Relaxed structures: Pt(111) on Nb2O5(110) (B-type pentoxide structure)

The metal film is strained to fit the substrate, and the learned potential PET-MAD placed it. DFT then relaxed the substrate's upper half and the film's two nearest planes, with the rest of the film rigid.

The substrate's slab alone (24 Nb and 60 O atoms), relaxed in r2SCAN+rVV10:
84
Lattice="5.5486 0 0 0.5685 19.8921 0 0 0 28.2934" pbc="T T F"
O 5.2 4.59 5.5
O 3.54 11.22 5.5
O 1.88 17.851 5.5
O 0.238 0.98 5.635
O 4.127 7.611 5.635
O 2.467 14.241 5.635
Nb 0.198 2.82 6.123
Nb 4.086 9.451 6.123
Nb 2.426 16.082 6.123
O 2.701 0.565 6.574
O 1.041 7.196 6.574
O 4.93 13.827 6.574
O 1.877 3.055 6.653
Nb 4.892 6.073 6.728
O 5.766 9.686 6.653
Nb 3.232 12.704 6.728
O 4.106 16.317 6.653
Nb 1.572 19.334 6.728
O 4.564 2.692 7.504
O 2.904 9.323 7.504
O 1.244 15.953 7.504
O 3.436 5.454 7.614
O 1.776 12.084 7.614
O 5.664 18.715 7.614
Nb 2.927 1.779 7.975
Nb 1.267 8.409 7.975
Nb 5.156 15.04 7.975
O 0.596 5.135 8.111
O 4.485 11.765 8.111
O 2.825 18.396 8.111
O 1.062 0.92 8.455
O 4.951 7.551 8.455
O 3.291 14.182 8.455
O 3.86 0.566 9.093
O 2.2 7.197 9.093
O 0.54 13.828 9.093
O 2.501 3.235 9.247
Nb 2.033 5.09 9.238
O 0.841 9.866 9.247
Nb 0.373 11.721 9.238
O 4.73 16.496 9.247
Nb 4.261 18.351 9.238
Nb 0.161 1.072 10.203
O 5.341 2.877 10.216
O 3.902 5.55 10.235
Nb 4.05 7.702 10.203
O 3.681 9.507 10.216
O 2.241 12.181 10.235
Nb 2.39 14.333 10.203
O 2.021 16.138 10.216
O 0.582 18.812 10.235
O 1.152 5.213 10.954
O 5.04 11.844 10.954
O 3.38 18.474 10.954
O 1.628 0.996 11.316
O 5.516 7.627 11.316
O 3.856 14.258 11.316
Nb 4.833 4.403 11.419
Nb 3.173 11.034 11.419
Nb 1.513 17.665 11.419
O 4.346 0.672 11.787
O 2.686 7.302 11.787
O 1.026 13.933 11.787
O 3.212 3.457 11.886
O 1.552 10.088 11.886
O 5.441 16.718 11.886
Nb 2.87 0.073 12.669
Nb 1.21 6.704 12.669
Nb 5.098 13.335 12.669
O 0.334 3.102 12.764
O 5.038 5.585 12.83
O 4.223 9.732 12.764
O 3.378 12.216 12.83
O 2.562 16.363 12.764
O 1.718 18.846 12.83
Nb 2.019 3.324 13.265
Nb 0.359 9.955 13.265
Nb 4.247 16.586 13.265
O 1.967 5.167 13.756
O 5.856 11.798 13.756
O 4.196 18.429 13.756
O 2.572 1.555 13.894
O 0.912 8.185 13.894
O 4.8 14.816 13.894

The strained film alone (64 Pt atoms), relaxed in r2SCAN+rVV10:
64
Lattice="5.5486 0 0 0.5685 19.8921 0 0 0 28.2934" pbc="T T F"
Pt 1.395 1.757 16.01
Pt 4.169 1.757 16.01
Pt 2.853 4.243 16.01
Pt 5.628 4.243 16.01
Pt 1.537 6.729 16.01
Pt 4.312 6.729 16.01
Pt 2.996 9.216 16.01
Pt 5.77 9.216 16.01
Pt 1.679 11.703 16.01
Pt 4.454 11.703 16.01
Pt 3.138 14.189 16.01
Pt 5.912 14.189 16.01
Pt 1.822 16.676 16.01
Pt 4.596 16.676 16.01
Pt 3.28 19.162 16.01
Pt 6.054 19.162 16.01
Pt 1.308 0.146 18.236
Pt 4.082 0.146 18.237
Pt 2.766 2.632 18.237
Pt 5.54 2.632 18.237
Pt 1.45 5.119 18.236
Pt 4.224 5.119 18.236
Pt 2.908 7.605 18.236
Pt 5.683 7.605 18.236
Pt 1.592 10.092 18.236
Pt 4.366 10.092 18.236
Pt 3.05 12.578 18.236
Pt 5.825 12.578 18.236
Pt 1.734 15.065 18.236
Pt 4.508 15.065 18.236
Pt 3.192 17.551 18.236
Pt 5.967 17.552 18.236
Pt 2.69 1.008 20.42
Pt 5.465 1.008 20.42
Pt 1.374 3.494 20.42
Pt 4.148 3.494 20.42
Pt 2.832 5.981 20.42
Pt 5.607 5.981 20.42
Pt 1.516 8.467 20.42
Pt 4.291 8.467 20.42
Pt 2.974 10.954 20.42
Pt 5.749 10.954 20.42
Pt 1.658 13.44 20.42
Pt 4.433 13.44 20.42
Pt 3.117 15.927 20.42
Pt 5.891 15.927 20.42
Pt 1.8 18.413 20.42
Pt 4.575 18.413 20.42
Pt 1.327 1.836 22.686
Pt 4.101 1.836 22.686
Pt 2.785 4.323 22.686
Pt 5.559 4.323 22.686
Pt 1.469 6.809 22.686
Pt 4.243 6.809 22.686
Pt 2.927 9.296 22.686
Pt 5.701 9.296 22.686
Pt 1.611 11.783 22.686
Pt 4.385 11.783 22.686
Pt 3.069 14.269 22.686
Pt 5.843 14.269 22.686
Pt 1.753 16.756 22.686
Pt 4.527 16.756 22.686
Pt 3.211 19.242 22.686
Pt 5.986 19.242 22.686
